Relaxed crystal structures

FeV3S6 (P6322), relaxed in r2SCAN:
{"group": "P6_322", "cell": {"a": 5.592, "c": 12.033}, "sites": [["Fe", "2c", "1/3", "2/3", 0.25], ["V", "2a", 0, 0, 0], ["V", "4f", "1/3", "2/3", 0.5015], ["S", "12i", -0.0013, 0.3328, 0.6213]]}
